Relaxed structures: Pm-3m ScAl3(100) on Im-3m W(110)

5 cells of ScAl3(100) on 12 of W(110), with [02-1] along [1-10]; the film is strained by +3.9% and −2.1% in the plane and −0.4% along its normal. The learned potential PET-MAD placed the film on the substrate, for up to three pairs of terminations. DFT then relaxed up to 6 Å on each side of the interface, with the rest of the substrate held and the rest of the film rigid, and the same atoms of each slab alone.

The interface (45 Al, 15 Sc and 72 W atoms), relaxed in r2SCAN+rVV10:
132
Lattice="-7.295 5.1584 0 -5.4713 -7.7376 0 0 0 38.4" pbc="T T F"
W -7.294 -6.445 7.413
W -4.559 -6.445 7.413
W -10.942 -3.866 7.413
W -8.206 -3.866 7.413
W -5.47 -3.866 7.413
W -2.735 -3.866 7.413
W -9.118 -1.287 7.413
W -6.382 -1.287 7.413
W -3.647 -1.287 7.413
W -0.911 -1.287 7.413
W -7.294 1.292 7.413
W -4.559 1.292 7.413
W -5.47 -7.736 9.564
W -9.118 -5.157 9.564
W -6.382 -5.157 9.564
W -3.646 -5.157 9.564
W -10.03 -2.578 9.564
W -7.294 -2.578 9.564
W -4.558 -2.578 9.564
W -1.823 -2.578 9.564
W -8.206 0.001 9.564
W -5.47 0.001 9.564
W -2.734 0.001 9.564
W -6.382 2.58 9.564
W -4.559 -6.448 11.792
W -8.207 -3.869 11.792
W -5.471 -3.869 11.792
W -2.736 -3.869 11.792
W -9.119 -1.29 11.792
W -6.383 -1.29 11.792
W -3.648 -1.29 11.792
W -0.912 -1.29 11.792
W -7.295 1.29 11.792
W -4.559 1.29 11.792
W -1.824 1.29 11.792
W -5.471 3.869 11.792
W -5.47 -7.736 14.036
W -6.388 -5.162 14.036
W -3.654 -5.159 14.029
W -10.037 -2.58 14.037
W -7.3 -2.589 14.024
W -4.559 -2.58 14.023
W -1.824 -2.575 14.025
W -8.21 -0.001 14.022
W -5.473 0.004 14.021
W -2.734 0.004 14.034
W -6.382 2.585 14.037
W -3.651 2.579 14.035
W -9.124 -1.292 16.249
W -6.392 -1.303 16.212
W -3.647 -1.283 16.24
W -7.302 1.289 16.247
W -7.297 -6.444 16.285
W -4.552 -6.432 16.267
W -8.225 -3.885 16.275
W -5.476 -3.876 16.262
W -2.739 -3.864 16.255
W -0.92 -1.287 16.262
W -4.555 1.293 16.267
W -5.475 3.866 16.287
W -12.73 -2.56 18.448
W -7.29 -2.578 18.432
W -4.572 -2.57 18.436
W -5.505 -0.031 18.384
W -6.376 -5.144 18.513
W -3.607 -5.091 18.494
W -1.836 -2.572 18.463
W -10.02 -2.541 18.513
W -8.226 -0.026 18.455
W -2.754 -0.015 18.543
W -6.447 2.502 18.475
W -3.691 2.564 18.555
Al -7.539 -6.214 20.646
Al -8.328 -3.574 20.593
Al -11.758 -1.276 20.593
Al -6.753 -1.058 20.566
Al -0.894 -1.008 20.583
Al -5.514 3.774 20.554
Al -5.472 -3.729 20.685
Al -3.375 -1.767 20.692
Al -4.697 0.844 20.661
Al -8.746 1.17 20.731
Sc -9.205 -1.193 22.525
Al -3.523 -3.979 22.822
Al -2.763 0.104 22.802
Al -6.746 0.692 22.815
Al -11.643 -2.959 22.928
Sc -5.123 -1.646 22.922
Sc -4.288 2.574 22.871
Sc -5.9 -5.738 22.964
Sc -8.495 2.898 23.008
Al -7.447 -3.41 23.053
Al -7.876 -5.499 24.944
Al -9.539 -3.153 24.885
Al -3.167 -1.927 24.94
Al -7.177 -1.35 24.87
Al -11.121 -0.869 24.865
Al -0.791 -0.109 24.913
Al -4.76 0.428 24.889
Al -8.808 0.871 24.891
Al -6.402 2.722 24.897
Al -5.478 -3.698 24.953
Sc -5.875 -5.773 26.95
Al -3.502 -3.967 26.957
Al -7.514 -3.451 26.957
Al -11.527 -2.935 26.957
Sc -5.145 -1.647 26.95
Sc -9.158 -1.131 26.95
Al -2.772 0.16 26.957
Al -6.785 0.676 26.957
Sc -4.416 2.48 26.95
Sc -8.428 2.996 26.95
Al -7.88 -5.51 29.013
Al -5.51 -3.708 29.014
Al -9.523 -3.192 29.014
Al -3.138 -1.899 29.013
Al -7.15 -1.383 29.013
Al -11.162 -0.867 29.013
Al -0.768 -0.097 29.014
Al -4.781 0.418 29.014
Al -8.793 0.934 29.014
Al -6.421 2.743 29.013
Sc -5.876 -5.773 31.012
Al -3.505 -3.966 31.033
Al -7.517 -3.45 31.033
Al -11.529 -2.934 31.033
Sc -5.147 -1.646 31.012
Sc -9.159 -1.13 31.012
Al -2.775 0.161 31.033
Al -6.787 0.677 31.033
Sc -4.417 2.481 31.012
Sc -8.429 2.997 31.012

The strained slab of Pm-3m ScAl3(100) alone (45 Al and 15 Sc atoms), relaxed in r2SCAN+rVV10:
60
Lattice="-7.295 5.1584 0 -5.4713 -7.7376 0 0 0 24" pbc="T T F"
Al -7.897 -5.53 6.889
Al -5.524 -3.728 6.9
Al -9.537 -3.212 6.9
Al -3.155 -1.919 6.889
Al -7.167 -1.403 6.889
Al -11.179 -0.888 6.889
Al -0.783 -0.117 6.9
Al -4.795 0.399 6.9
Al -8.807 0.915 6.9
Al -6.438 2.723 6.889
Al -3.518 -3.984 8.918
Al -7.53 -3.468 8.918
Al -11.543 -2.952 8.918
Al -2.789 0.143 8.918
Al -6.801 0.659 8.918
Sc -5.89 -5.79 8.985
Sc -5.161 -1.663 8.985
Sc -9.173 -1.148 8.985
Sc -4.431 2.463 8.985
Sc -8.443 2.979 8.985
Al -7.894 -5.53 11.001
Al -5.526 -3.727 10.998
Al -9.538 -3.212 10.998
Al -3.152 -1.919 11.001
Al -7.165 -1.404 11.001
Al -11.177 -0.888 11.001
Al -0.784 -0.117 10.998
Al -4.797 0.399 10.998
Al -8.809 0.915 10.998
Al -6.435 2.723 11.001
Sc -5.889 -5.79 13.028
Al -3.516 -3.983 13.034
Al -7.528 -3.467 13.034
Al -11.541 -2.951 13.034
Sc -5.16 -1.663 13.028
Sc -9.172 -1.147 13.028
Al -2.787 0.144 13.034
Al -6.799 0.66 13.034
Sc -4.43 2.464 13.028
Sc -8.442 2.98 13.028
Al -7.894 -5.526 15.091
Al -5.524 -3.724 15.092
Al -9.537 -3.209 15.092
Al -3.152 -1.915 15.091
Al -7.164 -1.399 15.091
Al -11.177 -0.884 15.091
Al -0.783 -0.114 15.092
Al -4.795 0.402 15.092
Al -8.807 0.918 15.092
Al -6.435 2.727 15.091
Sc -5.89 -5.789 17.09
Al -3.519 -3.982 17.111
Al -7.531 -3.466 17.111
Al -11.543 -2.95 17.111
Sc -5.161 -1.662 17.09
Sc -9.173 -1.146 17.09
Al -2.789 0.145 17.111
Al -6.802 0.661 17.111
Sc -4.431 2.465 17.09
Sc -8.444 2.98 17.09

The interface (45 Al, 15 Sc and 72 W atoms), relaxed in r2SCAN+rVV10:
132
Lattice="-7.295 5.1584 0 -5.4713 -7.7376 0 0 0 38.4" pbc="T T F"
W -7.294 -6.445 7.355
W -4.559 -6.445 7.355
W -10.942 -3.866 7.355
W -8.206 -3.866 7.355
W -5.47 -3.866 7.355
W -2.735 -3.866 7.355
W -9.118 -1.287 7.355
W -6.382 -1.287 7.355
W -3.647 -1.287 7.355
W -0.911 -1.287 7.355
W -7.294 1.292 7.355
W -4.559 1.292 7.355
W -5.47 -7.736 9.506
W -9.118 -5.157 9.506
W -6.382 -5.157 9.506
W -3.646 -5.157 9.506
W -10.03 -2.578 9.506
W -7.294 -2.578 9.506
W -4.558 -2.578 9.506
W -1.823 -2.578 9.506
W -8.206 0.001 9.506
W -5.47 0.001 9.506
W -2.734 0.001 9.506
W -6.382 2.58 9.506
W -4.559 -6.448 11.734
W -8.207 -3.869 11.734
W -5.471 -3.869 11.734
W -2.736 -3.869 11.734
W -9.119 -1.29 11.734
W -6.383 -1.29 11.734
W -3.648 -1.29 11.734
W -0.912 -1.29 11.734
W -7.295 1.29 11.734
W -4.559 1.29 11.734
W -1.824 1.29 11.734
W -5.471 3.869 11.734
W -6.379 -5.161 13.963
W -10.034 -2.59 13.97
W -7.297 -2.581 13.971
W -4.564 -2.588 13.966
W -10.941 -0.008 13.97
W -8.206 -0.008 13.973
W -5.472 -0.005 13.972
W -2.737 -0.011 13.963
W -9.119 2.568 13.973
W -6.383 2.566 13.967
W -3.648 2.574 13.972
W -7.298 5.142 13.965
W -8.2 -3.878 16.199
W -5.479 -3.881 16.197
W -11.852 -1.313 16.199
W -9.115 -1.306 16.201
W -6.39 -1.303 16.224
W -3.655 -1.312 16.179
W -10.039 1.274 16.196
W -7.288 1.275 16.227
W -4.58 1.284 16.197
W -1.82 1.279 16.173
W -8.188 3.837 16.195
W -5.484 3.843 16.213
W -2.716 0.029 18.245
W -9.107 -5.15 18.411
W -6.398 -5.173 18.415
W -10.009 -2.647 18.385
W -4.516 -2.596 18.422
W -1.861 -2.613 18.44
W -11.001 -0.145 18.389
W -8.277 -0.018 18.407
W -7.246 -2.497 18.477
W -5.417 0 18.486
W -6.409 2.509 18.525
W -7.338 5.087 18.47
Al -9.15 -1.447 20.603
Al -4.596 1.776 20.716
Al -5.75 -6.224 20.779
Sc -3.355 -4.09 20.809
Sc -7.739 -4.035 20.825
Al -5.421 -2.092 20.837
Sc -2.904 -0.478 20.831
Sc -11.307 -3.393 20.856
Sc -6.937 0.283 20.912
Al -8.213 2.749 20.884
Al -11.152 -1.259 22.839
Al -5.546 -4.166 22.859
Al -7.233 -1.866 22.881
Al -0.745 -0.51 22.87
Al -4.861 -0.06 22.897
Al -8.825 0.504 22.938
Al -2.441 1.7 22.859
Al -6.414 2.302 22.932
Al -9.538 -3.66 22.973
Al -3.179 -2.327 22.963
Al -5.893 -6.223 24.899
Al -5.191 -2.113 24.938
Al -9.187 -1.586 24.949
Sc -2.802 -0.291 24.948
Al -8.447 2.555 24.949
Sc -3.532 -4.418 24.957
Sc -7.548 -3.92 24.951
Sc -11.546 -3.379 24.96
Sc -6.821 0.217 24.967
Al -4.444 2.018 24.951
Al -7.91 -5.97 26.992
Al -5.536 -4.164 26.989
Al -9.548 -3.648 26.989
Al -3.169 -2.359 26.992
Al -7.181 -1.843 26.992
Al -11.193 -1.328 26.992
Al -0.794 -0.553 26.989
Al -4.806 -0.037 26.989
Al -8.818 0.479 26.989
Al -6.451 2.283 26.992
Sc -3.533 -4.423 29.005
Sc -7.545 -3.908 29.005
Sc -11.558 -3.392 29.005
Sc -2.804 -0.297 29.005
Sc -6.816 0.219 29.005
Al -5.902 -6.227 29.071
Al -5.172 -2.1 29.071
Al -9.185 -1.585 29.071
Al -4.443 2.026 29.071
Al -8.455 2.542 29.071
Al -7.909 -5.972 31.089
Al -5.54 -4.163 31.1
Al -9.552 -3.647 31.1
Al -3.168 -2.361 31.089
Al -7.18 -1.845 31.089
Al -11.192 -1.329 31.089
Al -0.798 -0.552 31.1
Al -4.81 -0.036 31.1
Al -8.822 0.48 31.1
Al -6.45 2.282 31.089

The strained slab of Pm-3m ScAl3(100) alone (45 Al and 15 Sc atoms), relaxed in r2SCAN+rVV10:
60
Lattice="-7.295 5.1584 0 -5.4713 -7.7376 0 0 0 24" pbc="T T F"
Al -5.905 -6.29 6.941
Sc -3.534 -4.485 6.867
Sc -7.546 -3.969 6.867
Al -5.175 -2.164 6.941
Al -9.188 -1.648 6.941
Sc -2.804 -0.358 6.867
Sc -6.816 0.158 6.867
Al -4.446 1.963 6.941
Al -8.458 2.479 6.941
Sc -6.087 4.284 6.867
Al -5.54 -4.227 8.898
Al -9.552 -3.711 8.898
Al -3.169 -2.421 8.888
Al -7.181 -1.906 8.888
Al -11.194 -1.39 8.888
Al -0.798 -0.616 8.898
Al -4.81 -0.1 8.898
Al -8.822 0.416 8.898
Al -2.44 1.705 8.888
Al -6.452 2.221 8.888
Al -5.905 -6.29 10.963
Sc -3.534 -4.485 10.952
Sc -7.546 -3.969 10.952
Al -5.175 -2.164 10.963
Al -9.188 -1.648 10.963
Sc -2.804 -0.358 10.952
Sc -6.816 0.157 10.952
Al -4.446 1.963 10.963
Al -8.458 2.479 10.963
Sc -6.087 4.284 10.952
Al -5.538 -4.227 12.999
Al -9.55 -3.711 12.999
Al -3.171 -2.422 13.002
Al -7.183 -1.906 13.002
Al -11.196 -1.39 13.002
Al -0.796 -0.616 12.999
Al -4.809 -0.1 12.999
Al -8.821 0.416 12.999
Al -2.442 1.705 13.002
Al -6.454 2.22 13.002
Sc -3.536 -4.486 15.015
Sc -7.548 -3.97 15.015
Sc -2.806 -0.36 15.015
Sc -6.819 0.156 15.015
Sc -6.089 4.283 15.015
Al -5.904 -6.29 15.081
Al -5.175 -2.163 15.081
Al -9.187 -1.648 15.081
Al -4.446 1.963 15.081
Al -8.458 2.479 15.081
Al -5.542 -4.226 17.11
Al -9.555 -3.71 17.11
Al -3.17 -2.424 17.099
Al -7.182 -1.908 17.099
Al -11.195 -1.392 17.099
Al -0.801 -0.615 17.11
Al -4.813 -0.099 17.11
Al -8.825 0.417 17.11
Al -2.441 1.703 17.099
Al -6.453 2.219 17.099
